Relaxed structures: F-43m GaP(110) on Pbam Ca2SnO4(101)

3 cells of GaP(110) on 1 of Ca2SnO4(101), with [1-1-2] along [10-1]; the film is strained by +2.8% and −0.7% in the plane and −0.3% along its normal. The learned potential PET-MAD placed the film on the substrate, for up to three pairs of terminations. DFT then relaxed up to 6 Å on each side of the interface, with the rest of the substrate held and the rest of the film rigid, and the same atoms of each slab alone.

The interface (26 Ca, 30 Ga, 52 O, 30 P and 13 Sn atoms), relaxed in r2SCAN+rVV10:
151
Lattice="6.612 0 0 0 9.6804 0 0 0 50.4" pbc="T T F"
O 5.605 3.101 6.698
O 1.818 4.417 6.696
Ca 2.651 6.386 6.92
Ca 3.397 2.906 7.15
Sn 6.514 4.737 7.251
O 0.427 6.706 7.358
O 4.245 0.355 7.861
O 4.538 5.499 7.85
O 1.658 1.763 8.14
Ca 5.302 7.932 8.26
Ca 6 1.692 8.498
Sn 2.438 0.045 8.711
O 2.933 7.764 8.765
O 0.106 4.415 9.288
O 0.433 9.137 9.287
O 4.084 3.009 9.455
Ca 1.092 6.633 9.722
Sn 4.742 4.872 9.889
Ca 1.826 3.113 10.083
O 5.438 6.75 10.294
O 2.655 0.42 10.713
O 2.827 5.352 10.685
O 0.004 1.847 10.891
Ca 3.619 7.895 11.145
Sn 0.641 9.668 11.343
Ca 4.364 1.798 11.482
O 1.336 7.797 11.725
O 5.097 4.365 11.959
O 5.326 9.205 12.09
O 2.471 2.97 12.346
Ca 6.111 6.599 12.536
Sn 3.155 4.84 12.735
Ca 0.199 3.082 12.934
O 3.838 6.711 13.123
O 0.983 0.475 13.38
O 1.212 5.316 13.51
O 4.97 1.871 13.767
Ca 1.997 7.922 13.956
Sn 5.653 0 14.155
Ca 2.697 1.759 14.354
O 6.336 7.81 14.544
O 3.482 4.365 14.8
O 3.711 9.205 14.93
O 0.856 2.97 15.187
Ca 4.495 6.599 15.376
Sn 1.54 4.84 15.575
Ca 5.196 3.082 15.774
O 2.223 6.711 15.964
O 5.98 0.475 16.221
O 6.209 5.316 16.351
O 3.355 1.871 16.607
Ca 0.382 7.922 16.797
Sn 4.038 0 16.996
Ca 1.082 1.759 17.195
O 4.721 7.81 17.384
O 1.867 4.365 17.641
O 2.096 9.205 17.771
O 5.853 2.97 18.028
Ca 2.88 6.599 18.217
Sn 6.536 4.84 18.416
Ca 3.58 3.082 18.615
O 0.608 6.711 18.805
O 4.365 0.475 19.061
O 4.596 5.3 19.205
O 1.754 1.885 19.44
Ca 5.344 7.901 19.655
Sn 2.433 0.003 19.8
Ca 6.077 1.798 20.034
O 3.072 7.809 20.231
O 0.433 9.263 20.432
O 0.279 4.343 20.47
O 4.263 2.958 20.9
Ca 1.275 6.521 21.054
Sn 4.955 4.839 21.279
Ca 2.011 3.065 21.45
O 5.606 6.719 21.642
O 2.648 0.469 21.864
O 3.053 5.373 22.114
O 0.151 1.849 22.405
Sn 0.653 9.565 22.442
Ca 3.654 7.917 22.568
Ca 4.366 1.601 22.933
O 1.405 7.819 22.968
O 5.441 9.212 23.212
O 5.372 4.432 23.297
O 2.745 2.988 23.624
Ca 6.248 6.742 23.918
Sn 3.436 4.814 24.136
Ca 0.599 3.017 24.283
O 3.878 6.804 24.706
O 1.453 5.009 24.783
P 2.878 0.564 25.99
Ga 3.051 7.772 26.161
P 5.059 3.958 26.251
P 0.729 7.409 26.404
Ga 0.733 5.127 26.525
Ga 4.779 1.64 26.685
Ga 1.897 1.439 28.06
P 6.252 0.721 28.233
P 1.86 3.878 28.179
P 4.106 7.126 28.192
Ga 4.06 4.754 28.257
Ga 6.282 8.017 28.316
P 2.946 0.685 30.082
P 5.17 3.917 30.149
Ga 0.772 4.724 30.124
Ga 2.981 7.959 30.102
Ga 5.152 1.544 30.164
P 0.779 7.129 30.174
P 6.272 0.685 32.047
Ga 1.865 1.515 32.047
P 1.864 3.912 32.047
Ga 4.069 4.742 32.047
P 4.068 7.138 32.047
Ga 6.273 7.969 32.047
P 2.966 0.685 33.962
Ga 5.171 1.515 33.962
P 5.17 3.912 33.962
Ga 0.763 4.742 33.962
P 0.762 7.138 33.962
Ga 2.967 7.969 33.962
P 6.272 0.685 35.877
Ga 1.865 1.515 35.877
P 1.864 3.912 35.877
Ga 4.069 4.742 35.877
P 4.068 7.138 35.877
Ga 6.273 7.969 35.877
P 2.966 0.685 37.792
Ga 5.171 1.515 37.791
P 5.17 3.912 37.792
Ga 0.763 4.742 37.791
P 0.762 7.138 37.792
Ga 2.967 7.969 37.791
P 6.253 0.696 39.717
Ga 1.855 1.525 39.683
P 1.845 3.923 39.717
Ga 4.059 4.751 39.683
P 4.049 7.15 39.717
Ga 6.263 7.978 39.683
P 2.963 0.679 41.608
P 5.167 3.906 41.608
P 0.759 7.133 41.608
Ga 5.166 1.511 41.683
Ga 0.758 4.737 41.683
Ga 2.962 7.964 41.683
Ga 1.552 1.738 43.127
Ga 3.756 4.965 43.127
Ga 5.96 8.191 43.127
P 6.139 0.766 43.718
P 1.732 3.992 43.718
P 3.936 7.219 43.718

The strained slab of F-43m GaP(110) alone (30 Ga and 30 P atoms), relaxed in r2SCAN+rVV10:
60
Lattice="6.612 0 0 0 9.6804 0 0 0 30.72" pbc="T T F"
P 2.84 0.761 6.562
P 5.043 3.988 6.561
P 0.636 7.213 6.56
Ga 4.865 1.734 7.154
Ga 0.457 4.959 7.153
Ga 2.661 8.187 7.154
Ga 1.865 1.508 8.597
Ga 4.07 4.733 8.597
Ga 6.274 7.962 8.596
P 6.275 0.675 8.674
P 1.867 3.903 8.673
P 4.072 7.129 8.673
P 2.954 0.693 10.563
Ga 5.165 1.522 10.597
P 5.158 3.92 10.564
Ga 0.757 4.75 10.597
P 0.75 7.148 10.562
Ga 2.962 7.976 10.597
P 6.277 0.681 12.489
Ga 1.87 1.511 12.488
P 1.869 3.908 12.489
Ga 4.074 4.738 12.488
P 4.073 7.135 12.489
Ga 6.278 7.965 12.488
P 2.971 0.681 14.403
Ga 5.176 1.511 14.403
P 5.175 3.908 14.403
Ga 0.768 4.738 14.403
P 0.767 7.135 14.403
Ga 2.972 7.965 14.403
P 6.277 0.681 16.318
Ga 1.87 1.511 16.318
P 1.869 3.908 16.318
Ga 4.074 4.738 16.318
P 4.073 7.135 16.318
Ga 6.278 7.965 16.318
P 2.971 0.681 18.233
Ga 5.176 1.511 18.233
P 5.175 3.908 18.233
Ga 0.768 4.738 18.233
P 0.767 7.135 18.233
Ga 2.972 7.965 18.233
Ga 1.86 1.521 20.124
Ga 4.064 4.748 20.124
Ga 6.268 7.974 20.124
P 6.259 0.692 20.158
P 1.851 3.919 20.158
P 4.054 7.146 20.158
P 2.969 0.675 22.05
P 5.173 3.902 22.05
P 0.764 7.129 22.05
Ga 5.171 1.507 22.124
Ga 0.763 4.734 22.124
Ga 2.967 7.96 22.124
Ga 1.558 1.734 23.568
Ga 3.762 4.961 23.568
Ga 5.966 8.188 23.568
P 6.145 0.762 24.16
P 1.737 3.989 24.16
P 3.941 7.215 24.16
